Relaxed structures: Fm-3m NaF(100) on Fm-3m Li2S(110)

9 cells of NaF(100) on 4 of Li2S(110), with [01-2] along [1-1-1]; the film is strained by +1.7% and −4.2% in the plane and +0.6% along its normal. The learned potential PET-MAD placed the film on the substrate, for up to three pairs of terminations. DFT then relaxed up to 6 Å on each side of the interface, with the rest of the substrate held and the rest of the film rigid, and the same atoms of each slab alone.

The interface (72 F, 72 Li, 72 Na and 36 S atoms), relaxed in r2SCAN+rVV10:
252
Lattice="8.0042 5.6598 0 -8.0042 5.6598 0 0 0 48" pbc="T T F"
S -8 5.66 6.632
S -3.998 5.66 6.632
S 0.004 5.66 6.632
S 4.006 5.66 6.632
Li -6.001 4.395 6.696
Li -1.998 4.395 6.696
Li 2.004 4.395 6.696
Li 6.006 4.395 6.696
Li -6.001 6.924 6.702
Li -1.999 6.924 6.702
Li 2.003 6.924 6.702
Li 6.005 6.924 6.702
Li 0 1.399 8.604
S -2 2.831 8.562
S 2.002 2.831 8.562
Li -4.002 4.262 8.605
Li 0 4.262 8.605
Li 4.002 4.262 8.605
Li -4.002 7.059 8.604
Li 0 7.059 8.604
Li 4.002 7.059 8.604
S -2 8.49 8.562
S 2.002 8.49 8.562
Li 0 9.922 8.605
S 0.001 0 10.61
Li -6.001 4.248 10.592
Li -1.999 4.248 10.592
Li 2.003 4.248 10.592
Li 6.005 4.248 10.592
S -4.001 5.66 10.61
S 0.001 5.66 10.61
S 4.003 5.66 10.61
Li -6.003 7.073 10.592
Li -2.001 7.073 10.592
Li 2.001 7.073 10.592
Li 6.003 7.073 10.592
Li 0 1.415 12.584
S -2.001 2.83 12.584
S 2.001 2.83 12.584
Li -4.002 4.245 12.584
Li 0 4.245 12.584
Li 4.002 4.245 12.584
Li -4.002 7.075 12.584
Li 0 7.075 12.584
Li 4.002 7.075 12.584
S -2.001 8.49 12.584
S 2.001 8.49 12.584
Li 0 9.905 12.584
S 0 0 14.585
Li -2.001 1.415 14.585
Li 2.001 1.415 14.585
Li -6.003 4.245 14.585
Li -2.001 4.245 14.585
Li 2.001 4.245 14.585
Li 6.003 4.245 14.585
S -4.002 5.66 14.585
S 0 5.66 14.585
S 4.002 5.66 14.585
Li -2.001 7.075 14.585
Li 2.001 7.075 14.585
Li 0 1.415 16.586
S -2.001 2.83 16.586
S 2.001 2.83 16.586
Li -4.002 4.245 16.586
Li 0 4.245 16.586
Li 4.002 4.245 16.586
Li -4.002 7.075 16.586
Li 0 7.075 16.586
Li 4.002 7.075 16.586
S -2.001 8.49 16.586
S 2.001 8.49 16.586
Li 0 9.905 16.586
Li 1.99 1.413 18.583
Li -2.003 4.248 18.579
Li 2.008 4.24 18.597
Li 5.995 4.24 18.601
S 3.999 5.646 18.584
S -4.006 5.668 18.572
S 0 5.654 18.575
S 7.996 5.659 18.572
Li -1.989 7.074 18.586
Li 2.006 7.066 18.577
Li 5.984 7.066 18.573
Li 1.991 9.903 18.579
Li -3.997 7.098 20.532
Li -0.064 1.429 20.551
S -2.024 2.834 20.559
S 2.006 2.832 20.625
Li -4.031 4.234 20.569
Li 0.001 4.243 20.601
Li 3.982 7.05 20.596
Li 0.041 7.051 20.567
S 1.988 8.481 20.577
Li 0.004 9.924 20.595
Li 3.999 4.276 20.653
S -1.992 8.492 20.657
Li -5.998 6.749 22.168
Li -2.025 6.741 22.213
S 0 0.048 22.529
S -4.023 5.584 22.54
Li -2.058 1.522 22.572
Li -2.067 4.125 22.629
S -0.025 5.591 22.562
S 4.007 5.691 22.599
Li 1.885 7.088 22.568
Li 6.058 4.424 22.689
Li 1.885 9.737 22.701
Li 2.027 4.236 22.79
F 1.532 8.307 24.022
F -2.236 2.879 24.088
F 1.99 3.744 24.744
Na 3.537 8.48 24.913
Na -0.221 3.494 24.987
Na 1.517 5.977 25.147
F -1.592 9.94 25.117
Na 0.601 10.494 25.148
Na 4.151 4.186 25.157
Na -3.029 5.474 25.208
Na 6.01 6.505 25.235
Na -5.576 7.163 25.231
Na -1.189 7.765 25.172
F -3.391 7.638 25.372
F 0.187 1.361 25.503
F -5.185 4.901 25.464
F -0.784 5.623 25.538
F 3.739 6.404 25.577
F -0.278 3.461 27.626
Na 1.936 3.772 27.566
F 4.156 4.094 27.593
Na -5.171 5.029 27.633
F -2.944 5.317 27.61
F 1.5 5.989 27.567
F 5.969 6.611 27.609
F -5.587 7.251 27.618
Na -3.36 7.553 27.592
F -1.087 7.878 27.563
Na -1.621 10.051 27.557
F 0.599 10.335 27.571
Na 0.193 1.258 27.654
Na -2.476 3.138 27.72
Na -0.722 5.651 27.674
Na 3.733 6.3 27.695
Na 1.127 8.183 27.699
F 3.325 8.503 27.66
F 0.184 1.254 29.937
Na -0.255 3.457 29.93
F 1.958 3.779 29.913
Na 4.179 4.081 29.905
F -5.167 5.033 29.933
Na -2.942 5.348 29.923
F -0.712 5.664 29.939
Na 1.513 5.966 29.922
F 3.736 6.29 29.95
Na 5.966 6.592 29.927
Na -5.593 7.239 29.913
F -3.365 7.546 29.913
Na -1.152 7.866 29.91
F 1.075 8.171 29.941
F -1.602 10.057 29.903
Na 0.616 10.376 29.914
F -2.48 3.142 29.956
Na 3.3 8.497 29.95
Na 0.181 1.257 32.226
Na -2.487 3.144 32.226
F -0.263 3.458 32.226
Na 1.96 3.773 32.226
F 4.183 4.087 32.226
Na -5.155 5.03 32.226
F -2.931 5.345 32.226
Na -0.708 5.659 32.226
F 1.515 5.974 32.226
Na 3.739 6.288 32.226
F 5.962 6.603 32.226
F -5.599 7.232 32.226
Na -3.376 7.546 32.226
F -1.153 7.86 32.226
Na 1.071 8.175 32.226
F 3.294 8.489 32.226
Na -1.597 10.062 32.226
F 0.626 10.376 32.226
F 0.181 1.257 34.513
F -2.487 3.144 34.513
Na -0.263 3.458 34.513
F 1.96 3.773 34.513
Na 4.183 4.087 34.513
F -5.155 5.03 34.513
Na -2.931 5.345 34.513
F -0.708 5.659 34.513
Na 1.515 5.974 34.513
F 3.739 6.288 34.513
Na 5.962 6.603 34.513
Na -5.599 7.232 34.513
F -3.376 7.546 34.513
Na -1.153 7.86 34.513
F 1.071 8.175 34.513
Na 3.294 8.489 34.513
F -1.597 10.062 34.513
Na 0.626 10.376 34.513
Na 0.181 1.257 36.8
Na -2.487 3.144 36.8
F -0.263 3.458 36.8
Na 1.96 3.773 36.8
F 4.183 4.087 36.8
Na -5.155 5.03 36.8
F -2.931 5.345 36.8
Na -0.708 5.659 36.8
F 1.515 5.974 36.8
Na 3.739 6.288 36.8
F 5.962 6.603 36.8
F -5.599 7.232 36.8
Na -3.376 7.546 36.8
F -1.153 7.86 36.8
Na 1.071 8.175 36.8
F 3.294 8.489 36.8
Na -1.597 10.062 36.8
F 0.626 10.376 36.8
F 0.188 1.262 39.095
F -2.48 3.148 39.095
Na -0.258 3.462 39.102
F 1.967 3.777 39.095
Na 4.189 4.091 39.102
F -5.148 5.035 39.095
Na -2.925 5.349 39.102
F -0.701 5.664 39.095
Na 1.521 5.978 39.102
F 3.746 6.293 39.095
Na 5.968 6.607 39.102
Na -5.594 7.236 39.102
F -3.369 7.55 39.095
Na -1.147 7.864 39.102
F 1.078 8.179 39.095
Na 3.3 8.493 39.102
F -1.59 10.066 39.095
Na 0.632 10.38 39.102
Na 0.181 1.256 41.384
Na -2.486 3.142 41.384
F -0.262 3.457 41.421
Na 1.96 3.771 41.384
F 4.184 4.086 41.421
Na -5.155 5.029 41.384
F -2.93 5.344 41.421
Na -0.708 5.657 41.384
F 1.516 5.973 41.421
Na 3.739 6.286 41.384
F 5.963 6.601 41.421
F -5.598 7.23 41.421
Na -3.376 7.544 41.384
F -1.152 7.859 41.421
Na 1.071 8.173 41.384
F 3.295 8.488 41.421
Na -1.597 10.06 41.384
F 0.627 10.375 41.421

The strained slab of Fm-3m NaF(100) alone (72 F and 72 Na atoms), relaxed in r2SCAN+rVV10:
144
Lattice="8.0042 5.6598 0 -8.0042 5.6598 0 0 0 30.24" pbc="T T F"
F 0.173 1.251 7.08
F -2.495 3.136 7.082
Na -0.273 3.451 7.095
F 1.951 3.766 7.08
Na 4.174 4.08 7.094
F -5.163 5.024 7.079
Na -2.94 5.337 7.097
F -0.717 5.652 7.077
Na 1.507 5.966 7.096
F 3.73 6.281 7.078
Na 5.953 6.597 7.099
Na -5.608 7.225 7.098
F -3.385 7.539 7.081
Na -1.161 7.854 7.096
F 1.062 8.168 7.081
Na 3.285 8.482 7.096
F -1.606 10.055 7.079
Na 0.617 10.369 7.095
Na 0.172 1.252 9.385
Na -2.495 3.138 9.388
F -0.272 3.453 9.389
Na 1.951 3.767 9.386
F 4.174 4.082 9.388
Na -5.164 5.024 9.384
F -2.94 5.34 9.389
Na -0.718 5.654 9.383
F 1.506 5.968 9.389
Na 3.729 6.282 9.384
F 5.953 6.597 9.39
F -5.608 7.226 9.39
Na -3.385 7.541 9.385
F -1.161 7.854 9.389
Na 1.062 8.169 9.386
F 3.286 8.483 9.389
Na -1.607 10.055 9.384
F 0.617 10.371 9.389
F 0.173 1.253 11.687
F -2.495 3.139 11.687
Na -0.272 3.454 11.687
F 1.952 3.768 11.687
Na 4.175 4.082 11.687
F -5.163 5.026 11.687
Na -2.94 5.34 11.687
F -0.716 5.654 11.687
Na 1.506 5.969 11.688
F 3.73 6.284 11.687
Na 5.953 6.597 11.688
Na -5.608 7.226 11.688
F -3.384 7.541 11.687
Na -1.161 7.855 11.688
F 1.062 8.17 11.687
Na 3.285 8.484 11.687
F -1.606 10.056 11.687
Na 0.617 10.371 11.687
Na 0.173 1.253 13.985
Na -2.495 3.14 13.985
F -0.271 3.454 13.985
Na 1.952 3.769 13.985
F 4.175 4.083 13.985
Na -5.163 5.027 13.985
F -2.939 5.341 13.985
Na -0.716 5.655 13.985
F 1.507 5.97 13.985
Na 3.731 6.284 13.985
F 5.954 6.599 13.985
F -5.607 7.228 13.985
Na -3.384 7.542 13.985
F -1.161 7.856 13.985
Na 1.063 8.171 13.985
F 3.286 8.485 13.985
Na -1.605 10.057 13.985
F 0.618 10.372 13.985
F 0.173 1.253 16.272
F -2.495 3.14 16.272
Na -0.271 3.454 16.272
F 1.952 3.769 16.272
Na 4.175 4.083 16.272
F -5.163 5.027 16.272
Na -2.939 5.341 16.272
F -0.716 5.655 16.272
Na 1.507 5.97 16.272
F 3.731 6.284 16.272
Na 5.954 6.599 16.272
Na -5.607 7.228 16.272
F -3.384 7.542 16.272
Na -1.161 7.856 16.272
F 1.063 8.171 16.272
Na 3.286 8.485 16.272
F -1.605 10.057 16.272
Na 0.618 10.372 16.272
Na 0.173 1.253 18.559
Na -2.495 3.14 18.559
F -0.271 3.454 18.559
Na 1.952 3.769 18.559
F 4.175 4.083 18.559
Na -5.163 5.027 18.559
F -2.939 5.341 18.559
Na -0.716 5.655 18.559
F 1.507 5.97 18.559
Na 3.731 6.284 18.559
F 5.954 6.599 18.559
F -5.607 7.228 18.559
Na -3.384 7.542 18.559
F -1.161 7.856 18.559
Na 1.063 8.171 18.559
F 3.286 8.485 18.559
Na -1.605 10.057 18.559
F 0.618 10.372 18.559
F 0.18 1.258 20.855
F -2.488 3.144 20.855
Na -0.265 3.458 20.862
F 1.959 3.773 20.855
Na 4.181 4.087 20.862
F -5.156 5.031 20.855
Na -2.933 5.345 20.862
F -0.709 5.66 20.855
Na 1.513 5.974 20.862
F 3.738 6.289 20.855
Na 5.96 6.603 20.862
Na -5.601 7.232 20.862
F -3.377 7.546 20.855
Na -1.155 7.861 20.862
F 1.07 8.175 20.855
Na 3.292 8.489 20.862
F -1.598 10.062 20.855
Na 0.624 10.376 20.862
Na 0.174 1.252 23.144
Na -2.494 3.138 23.144
Na 1.952 3.767 23.144
Na -5.162 5.025 23.144
Na -0.716 5.654 23.144
Na 3.731 6.282 23.144
Na -3.384 7.54 23.144
Na 1.063 8.169 23.144
Na -1.605 10.056 23.144
F -0.27 3.453 23.181
F 4.176 4.082 23.181
F -2.938 5.34 23.181
F 1.508 5.968 23.181
F 5.955 6.597 23.181
F -5.606 7.226 23.181
F -1.16 7.855 23.181
F 3.287 8.484 23.181
F 0.619 10.371 23.181
